Relaxed structures: amorphous Al37Zr25Si24B14 oxide

A learned potential made each cell by melting and quenching, and DFT then relaxed it at 0 K.

A cell of the glass, with its volume free (Al13B5O63Si9Zr9), relaxed in r2SCAN+rVV10:
99
Lattice="10.8086 0 0 0 10.8086 0 0 0 10.8086" pbc="T T T"
O 2.462 6.755 0.17
O 3.542 9.777 0.181
O 5.698 0.2 0.288
O 3.813 2.024 0.383
Zr 4.932 3.841 0.427
O 8.334 0.505 0.696
O 0.392 9.83 0.764
O 6.602 2.587 0.888
Zr 2.089 8.507 0.882
O 5.678 7.606 0.99
B 0.611 3.86 1.147
O 8.435 7.464 1.085
Al 4.021 0.434 1.182
Zr 9.087 9.557 1.153
Si 0.993 0.536 1.319
O 1.758 3.262 1.601
O 10.403 4.314 1.906
O 4.08 4.505 1.959
Al 6.939 6.961 2.042
O 2.417 0.284 2.167
Zr 6.809 1.018 2.16
O 10.73 1.071 2.38
O 6.868 5.234 2.387
O 7.354 9.741 2.431
O 4.92 0.574 2.758
O 1.751 8.316 2.754
Al 2.728 3.987 2.944
O 9.874 9.413 3.036
O 10.318 6.638 3.089
Si 10.724 5.11 3.317
O 6.915 7.755 3.601
Al 0.219 8.138 3.568
B 7.079 9.079 3.64
Al 9.941 0.28 3.688
O 8.332 1.005 3.708
O 6.609 2.815 3.697
Si 6.415 4.457 3.707
O 1.481 4.956 3.672
O 3.172 2.639 3.924
Zr 3.322 0.825 4.294
O 4.939 4.771 4.304
O 9.708 4.453 4.436
O 6.893 9.844 4.811
O 3.818 9.513 5.043
O 7.222 4.932 5.113
O 10.715 0.095 5.201
Zr 7.141 1.57 5.259
O 0.2 8.165 5.301
O 5.279 0.931 5.476
Si 8.808 5.135 5.609
O 9.116 6.723 5.718
Al 5.389 10.003 5.673
B 10.449 7.069 5.816
O 2.58 1.084 6.141
Zr 5.063 5.134 6.221
O 4.793 7.14 6.284
O 0.432 6.078 6.394
Al 3.59 8.443 6.398
O 8.994 1.464 6.452
Si 10.181 0.292 6.694
O 3.002 5.114 6.687
O 6.844 2.684 7.008
O 8.981 4.366 7.003
Si 1.824 6.193 7.159
O 2.327 7.711 7.271
O 5.057 9.315 7.298
O 4.647 3.506 7.533
O 9.403 9.903 7.457
Al 8.612 2.804 7.56
O 0.547 0.703 7.703
Si 2.144 1.027 7.695
O 6.297 5.837 7.71
Al 5.896 7.616 7.704
O 7.524 8.148 7.651
B 5.742 2.734 8.069
Al 3.021 4.019 8.227
Si 8.271 9.298 8.428
O 2.226 2.468 8.505
O 3.074 10.754 8.482
O 5.5 1.434 8.647
O 1.646 5.418 8.569
O 7.207 10.388 8.988
O 8.827 2.194 9.127
O 6.411 3.493 9.232
Al 6.905 5.191 9.181
Zr 4.833 10.262 9.33
O 5.284 7.942 9.429
O 8.38 5.88 9.704
O 8.979 8.631 9.816
Zr 7.233 1.507 9.977
O 3.355 4.138 9.963
Al 1.245 5.763 10.232
O 5.686 5.744 10.359
Si 9.139 7.051 10.437
Al 2.237 2.714 10.524
O 0.727 4.095 10.594
O 10.721 6.876 10.559
B 5.484 7.13 10.565
O 1.207 1.316 10.767

A cell of the glass, with its volume free (Al13B5O61Si8Zr9), relaxed in r2SCAN+rVV10:
96
Lattice="10.7567 0 0 0 10.7567 0 0 0 10.7567" pbc="T T T"
O 8.291 5.85 0.139
Al 6.241 9.102 0.138
O 0.181 9.84 0.348
Al 1.949 10.029 0.338
O 0.874 4.756 0.409
O 5.621 4.971 0.419
O 6.139 7.398 0.479
B 7.759 1.683 0.689
Zr 5.045 3.137 0.754
O 3.017 2.956 0.959
O 8.92 0.998 1.089
O 3.45 6.505 1.226
O 6.781 2.199 1.426
O 5.743 10.141 1.385
O 9.08 8.004 1.536
O 0.673 2.06 1.556
Si 8.646 6.447 1.556
O 1.058 6.979 1.646
Si 0.586 5.404 1.915
O 2.051 9.311 1.942
Zr 5.31 6.252 2.066
Si 10.103 1.346 2.234
O 9.779 5.511 2.297
Zr 10.692 8.834 2.349
Al 2.779 7.763 2.35
Al 1.996 2.94 2.467
O 7.39 6.263 2.644
O 4.909 3.96 2.712
O 4.6 8.236 2.764
O 1.434 4.515 2.928
Si 5.26 9.764 2.867
O 10.404 10.715 2.956
O 4.09 0.055 3.246
O 9.437 2.424 3.163
B 5.564 3.248 3.684
O 2.478 2.023 3.816
O 6.46 9.879 3.947
O 6.875 3.6 3.964
O 2.406 7.256 3.967
O 5.385 6.074 4.234
O 10.09 8.145 4.153
Si 3.738 1.208 4.334
O 5.067 2.201 4.375
Al 8.352 2.729 4.396
Zr 7.379 5.58 4.637
O 8.979 4.205 5.131
Zr 3.732 6.828 5.275
Al 7.275 10.424 5.347
O 7.994 1.336 5.456
Si 9.5 8.093 5.63
O 3.618 0.548 5.784
O 8.418 6.849 5.841
O 8.484 9.321 6.017
O 4.311 8.441 6.127
O 1.035 3.767 6.39
Al 10.113 4.299 6.474
O 6.684 5.013 6.463
Al 4.473 10.07 6.617
O 2.875 5.743 6.675
O 10.723 7.981 6.698
O 6.223 10.297 6.791
O 10.042 2.469 7.012
B 0.738 2.622 7.03
Al 8.528 1.625 7.146
O 4.324 3.786 7.642
Al 6.015 3.923 7.683
O 9.477 5.255 7.708
Al 7.867 5.83 7.662
O 1.582 1.858 7.764
O 7.048 2.399 7.875
O 8.675 0.194 8.035
Si 3.259 4.926 8.004
Zr 7.452 9.199 8.19
O 3.571 10.203 8.179
Si 0.142 8.413 8.262
Al 2.031 0.335 8.428
O 0.74 9.946 8.375
O 7.162 7.225 8.529
O 6.881 4.812 8.889
O 9.423 8.669 8.866
O 2.067 4.349 9.029
O 3.782 6.06 9.104
O 1.032 7.376 9.126
B 6.762 2.134 9.237
O 5.373 9.225 9.316
B 4.026 9.429 9.277
O 5.522 2.342 9.696
O 10.475 1.791 9.761
Zr 9.566 10.717 9.89
O 7.79 1.726 10.043
Al 6.743 6.078 10.107
O 7.656 9.801 10.147
O 2.229 0.787 10.159
O 3.151 9.027 10.232
Zr 1.313 2.738 10.251
Zr 2.17 6.233 10.269

A cell of the glass, with its volume free (Al13B5O63Si9Zr9), relaxed in r2SCAN+rVV10:
99
Lattice="10.803 0 0 0 10.803 0 0 0 10.803" pbc="T T T"
Si 1.501 5.537 0.032
O 1.822 10.512 0.082
O 9.464 0.639 0.608
Zr 8.682 9.412 0.592
O 5.987 2.285 0.896
O 0.245 5.02 0.859
O 6.528 5.758 0.883
O 2.454 6.395 1.049
Si 7.831 6.607 1.258
O 3.888 0.167 1.509
B 8.8 0.833 1.735
O 7.366 8.031 1.984
O 10.116 9.028 1.951
O 7.811 10.651 2.047
B 5.452 2.481 2.147
O 8.834 5.795 2.203
O 4.661 3.568 2.368
Al 10.503 5.439 2.418
O 4.272 8.208 2.418
O 1.943 8.935 2.745
O 8.909 1.674 2.807
Al 3.711 9.858 2.838
Zr 2.781 6.922 2.889
Si 0.375 8.596 3.029
O 0.54 6.891 3.098
O 5.793 1.688 3.172
O 0.116 3.947 3.402
O 4.734 5.976 3.372
O 2.63 4.774 3.464
Zr 5.954 7.684 3.519
Si 4.233 4.463 3.621
O 5.543 9.888 3.679
Al 9.614 2.876 3.784
Zr 7.072 0.405 3.872
O 8.231 3.854 4.233
O 2.382 2.126 4.338
Al 1.601 3.675 4.358
O 7.172 6.417 4.526
O 3.251 10.342 4.503
O 10.697 8.912 4.563
Si 8.228 5.332 4.991
O 4.483 3.829 5.106
O 9.74 5.895 5.077
O 2.199 7.088 5.232
O 4.75 7.911 5.195
Si 2.744 0.867 5.277
O 9.809 2.142 5.378
O 7.234 9.728 5.402
O 6.957 1.696 5.626
Zr 0.236 7.283 5.638
Zr 5.073 9.671 5.943
Al 8.272 2.817 6.008
O 1.586 4.282 5.992
O 1.436 0.58 6.169
O 4.187 1.006 6.198
O 7.928 4.57 6.437
Al 3.51 7.217 6.473
Si 4.477 4.332 6.678
O 4.599 5.874 6.735
Al 5.632 1.82 6.791
Al 7.956 9.376 7.005
Zr 10.677 1.232 7.217
B 1.795 3.623 7.155
O 8.838 7.901 7.263
O 3.806 8.854 7.29
O 5.67 3.468 7.361
O 3.196 3.657 7.648
O 0.487 7.514 7.624
O 8.815 10.801 7.623
O 6.299 9.239 7.695
O 8.648 2.427 7.763
O 0.908 2.879 7.812
O 2.731 6.815 8.108
O 6.11 0.955 8.221
Zr 7.788 4.362 8.475
B 1.528 7.296 8.605
O 0.554 0.2 8.709
Al 7.852 1.105 8.788
O 9.496 5.21 8.785
Zr 9.624 7.138 8.942
O 6.77 5.885 8.955
Al 3.663 8.296 9.022
Al 5.89 10.215 9.1
O 1.897 8.659 9.223
Al 3.483 3.311 9.556
O 0.866 6.556 9.682
Si 0.876 9.852 9.75
O 7.219 2.777 9.804
O 4.272 9.986 9.795
O 4.626 7.289 10.01
O 10.276 9.057 10.013
O 7.413 10.457 9.958
O 3.513 1.667 10.051
O 5.111 3.972 10.13
O 2.339 4.386 10.142
Al 5.577 5.903 10.215
B 6.096 3.019 10.567
O 8.543 7.334 10.743
Si 3.367 0.243 10.798

A cell of the glass, with its volume free (Al13B5O61Si8Zr9), relaxed in r2SCAN+rVV10:
96
Lattice="10.6257 0 0 0 10.6257 0 0 0 10.6257" pbc="T T T"
O 3.204 9.575 0.143
O 6.567 6.281 0.329
Zr 0.91 6.816 0.632
Zr 6.695 8.263 0.818
O 8.151 4.201 0.946
Zr 4.465 5.91 0.964
O 3.888 1.347 1.096
Si 4.924 2.543 1.117
Al 7.91 2.524 1.248
O 2.527 6.013 1.242
O 0.708 8.624 1.333
O 9.763 6.142 1.412
O 4.806 7.805 1.61
O 6.018 10.118 1.827
O 4.377 3.9 1.86
Zr 3.936 10.141 1.894
O 6.287 2.202 2.035
O 10.313 0.227 2.346
O 7.929 8.926 2.374
Si 0.63 9.588 2.62
B 7.143 9.969 2.609
O 8.924 2.568 2.686
Zr 9.363 4.701 2.74
O 0.69 3.962 2.803
O 2.201 10.091 2.966
O 7.346 5.317 3.224
Al 10.168 1.574 3.392
B 4.159 4.054 3.377
O 4.35 5.562 3.435
B 1.611 3.254 3.47
O 7.305 0.348 3.559
O 4.391 0.771 3.677
Al 5.806 1.819 3.796
O 2.91 3.546 3.789
O 1.206 1.964 3.953
O 0.281 8.808 3.991
O 2.391 6.862 4.101
O 5.264 3.511 4.177
B 3.66 6.508 4.247
O 9.7 5.782 4.357
Zr 6.307 5.604 4.741
Al 1.677 8.279 4.829
O 9.399 1.147 4.993
Si 7.934 0.526 5.063
Zr 2.758 0.73 5.073
O 4.522 6.994 5.196
O 7.208 7.31 5.339
O 6.719 1.589 5.444
O 3.1 9.308 5.375
O 10.166 3.483 5.487
Si 9.523 4.929 5.693
O 7.856 9.841 5.948
O 7.865 4.685 5.969
O 0.824 0.25 6.198
O 4.119 1.253 6.294
Al 0.08 1.971 6.303
Si 7.139 8.451 6.419
O 1.825 2.52 6.548
O 1.403 8.065 6.571
Al 3.861 8.108 6.552
O 5.578 8.814 6.829
Al 5.635 1.697 6.864
O 10.119 5.756 6.926
Al 0.68 9.561 7.348
B 2.263 3.505 7.352
O 5.73 5.42 7.372
O 3.242 6.486 7.379
O 3.601 3.877 7.49
Al 7.201 4.456 7.58
O 6.553 2.866 7.812
O 9.857 2.244 7.856
Zr 1.032 6.49 7.913
O 7.776 8.173 7.871
Si 4.221 5.314 8.028
O 1.342 4.275 8.09
O 10.283 8.284 8.152
O 3.67 9.006 8.244
O 5.798 0.639 8.301
Al 5.323 9.596 8.441
O 8.481 4.565 8.763
O 1.433 10.173 8.798
Al 10.341 3.829 8.889
Si 8.918 8.761 8.891
O 9.105 10.358 8.987
Al 6.467 1.927 9.32
Al 9.496 1.398 9.418
Si 2.493 9.159 9.419
O 1.842 7.64 9.542
O 4.228 5.52 9.624
O 10.606 5.692 9.63
O 6.111 9.141 9.857
O 7.88 1.64 10.316
O 10.305 2.713 10.253
O 5.462 2.918 10.295
O 8.625 7.928 10.266
Zr 8.482 5.757 10.423

A cell of the glass, with its volume free (Al13B5O63Si9Zr9), relaxed in r2SCAN+rVV10:
99
Lattice="10.6682 0 0 0 10.6682 0 0 0 10.6682" pbc="T T T"
O 3.579 2.552 0.033
Al 0.716 10.499 0.272
O 0.964 7.487 0.472
O 2.434 9.969 0.559
O 4.086 5.416 0.674
Al 9.994 8.053 0.726
Si 6.842 0.347 0.833
O 1.6 4.374 0.857
O 7.003 1.94 1.013
O 7.279 4.96 0.996
O 5.276 10.357 0.974
Al 3.302 3.886 1.051
O 9.686 3.018 1.164
Al 5.727 6.041 1.281
O 10.208 9.738 1.391
Al 7.952 3.339 1.458
Si 0.211 3.999 1.675
B 2.608 9.865 1.961
O 9.052 7.639 2.196
O 7.307 10.286 2.247
O 10.332 5.347 2.359
O 5.956 7.66 2.367
O 3.522 9.035 2.451
Al 5.264 9.315 2.518
O 1.751 0.02 2.627
O 3.671 3.909 2.77
O 5.624 5.354 2.977
O 0.77 3.183 3.061
Zr 8.801 9.424 3.181
O 8.201 3.336 3.336
B 4.536 4.757 3.477
O 7.992 5.756 3.844
Zr 10.042 6.625 3.781
Al 6.585 6.869 3.845
O 10.021 0.359 4.006
B 8.428 4.49 4.007
O 0.022 8.533 3.983
Al 0.874 10.044 3.951
O 5.276 10.137 4.052
Zr 10.023 2.325 4.476
Zr 2.285 3.83 4.48
O 1.253 5.941 4.451
O 7.7 8.291 4.554
O 4.097 5.003 4.727
O 3.382 2.313 4.898
O 9.54 4.452 4.918
O 1.947 9.975 5.324
O 5.838 6.847 5.446
O 7.123 0.634 5.528
O 0.969 2.612 5.541
Si 5.667 10.554 5.5
B 1.913 6.186 5.619
O 9.577 6.821 5.932
O 2.443 7.415 5.976
O 9.133 2.127 6.328
O 2.337 5.109 6.332
Zr 2.527 1.318 6.368
O 7.427 4.545 6.443
O 4.527 0.585 6.485
Al 9.007 5.204 6.474
Al 6.903 7.929 6.468
Si 1.81 8.844 6.518
O 5.83 9.331 6.598
Zr 4.443 5.889 6.694
Si 7.844 1.289 6.833
B 9.711 7.934 6.778
O 0.27 8.507 6.987
O 0.791 0.564 7.128
O 8.53 8.39 7.349
O 5.029 4.188 7.367
O 6.754 2.207 7.575
Si 6.578 3.822 7.629
O 2.868 9.345 7.603
Al 4.488 10.021 7.817
O 8.529 0.292 7.914
O 6.159 6.998 7.905
O 2.731 2.328 8.067
O 9.436 5.554 8.11
Zr 10.399 1.327 8.442
O 3.847 6.571 8.578
O 10.532 3.302 8.704
O 7.113 4.342 9.043
O 1.329 5.579 8.958
Si 10.576 4.854 9.097
O 5.271 9.098 9.088
Al 8.652 9.531 9.154
O 3.846 0.38 9.276
Si 5.119 7.442 9.255
Si 2.874 1.703 9.548
O 10.288 10.207 9.548
Zr 7.988 5.909 9.872
O 1.324 1.289 10.031
O 8.866 7.917 10.01
O 7.543 10.369 10.237
Zr 2.427 6.448 10.381
O 6.156 6.847 10.403
O 9.808 5.227 10.491
O 3.887 7.918 10.523
Al 4.087 9.691 10.461

A cell of the glass, with its volume free (Al15B5O66Si9Zr9), relaxed in r2SCAN+rVV10:
104
Lattice="10.9284 0 0 0 10.9284 0 0 0 10.9284" pbc="T T T"
O 8.059 4.151 0.012
Al 3.221 2.729 0.172
O 1.593 9.995 0.341
O 8.23 6.9 0.406
Al 0.947 4.078 0.451
Si 6.278 1.438 0.732
Al 8.891 0.061 0.777
O 7.949 1.546 0.848
O 2.673 4.21 0.992
O 6.019 5.598 1.249
O 3.493 1.4 1.303
O 5.732 2.789 1.349
Al 0.474 10.88 1.274
O 5.998 10.881 1.326
Si 5.261 7.12 1.392
O 10.801 3.363 1.615
B 8.902 6.673 1.644
O 3.727 6.796 1.552
Zr 8.947 3.281 1.949
O 9.272 5.442 2.022
O 9.878 10.355 2.083
Al 5.806 4.179 2.349
Al 3.008 5.389 2.269
O 9.285 7.679 2.416
O 1.205 0.951 2.475
O 5.905 8.025 2.559
Si 2.792 0.968 2.669
O 1.459 5.548 2.985
O 0.674 8.24 3.07
O 7.286 3.979 3.207
O 4.295 4.472 3.19
O 8.978 1.951 3.436
Zr 10.734 6.311 3.468
O 3.049 10.424 3.465
Zr 9.82 9.238 3.854
O 3.422 1.803 4.004
Al 1.979 8.96 3.986
Si 6.618 7.949 4.05
O 7.054 6.417 4.169
O 3.25 7.725 4.197
O 7.812 9.011 4.165
O 9.663 4.747 4.441
Al 7.876 4.983 4.514
Al 3.87 3.478 4.622
Si 8.828 1.442 4.942
B 4.067 8.387 5.027
O 0.788 9.835 4.993
Al 3.387 0.254 5.13
O 9.482 10.893 5.067
O 10.137 7.481 5.158
O 5.428 8.29 5.163
O 2.483 4.209 5.279
O 7.392 1.482 5.6
O 5.28 3.266 5.652
O 3.375 9.382 5.773
O 9.931 2.192 5.953
Al 9.834 3.961 6.048
O 4.815 0.347 6.152
O 7.992 4.394 6.198
O 2.198 0.795 6.339
Al 5.848 1.703 6.263
Zr 0.136 0.123 6.488
O 7.649 7.288 6.646
Si 1.93 4.552 6.749
O 0.309 4.666 6.732
O 5.059 5.779 7.099
Zr 9.589 7.746 7.127
O 2.613 5.996 7.221
B 3.867 6.471 7.344
O 10.093 9.611 7.407
Zr 6.427 4.22 7.546
O 2.446 3.418 7.761
O 4.158 7.773 7.753
Zr 3.968 9.944 7.753
Al 2.326 1.724 7.875
O 5.763 2.306 7.962
Zr 6.314 7.501 7.992
O 0.629 1.26 8.243
O 10.767 6.816 8.42
O 5.915 9.543 8.484
O 2.06 9.822 8.473
O 3.815 1.016 8.621
O 7.993 3.588 8.628
O 8.211 7.934 8.965
B 4.921 1.908 9.132
O 6.543 5.729 9.103
Al 0.093 1.817 9.793
B 8.669 3.594 9.78
O 4.406 2.984 9.857
O 9.914 3.119 9.906
Si 0.445 6.968 9.912
O 1.893 7.685 9.995
Si 2.24 9.27 10.014
O 5.84 1.077 10.086
O 3.857 9.548 10.119
Si 8.772 8.234 10.418
O 1.529 2.586 10.461
O 10.352 8.116 10.609
Zr 5.758 9.791 10.562
O 0.441 5.601 10.733
Al 7.075 5.593 10.739
O 10.361 0.61 10.883
O 5.767 7.77 10.905
O 8.083 9.627 10.915
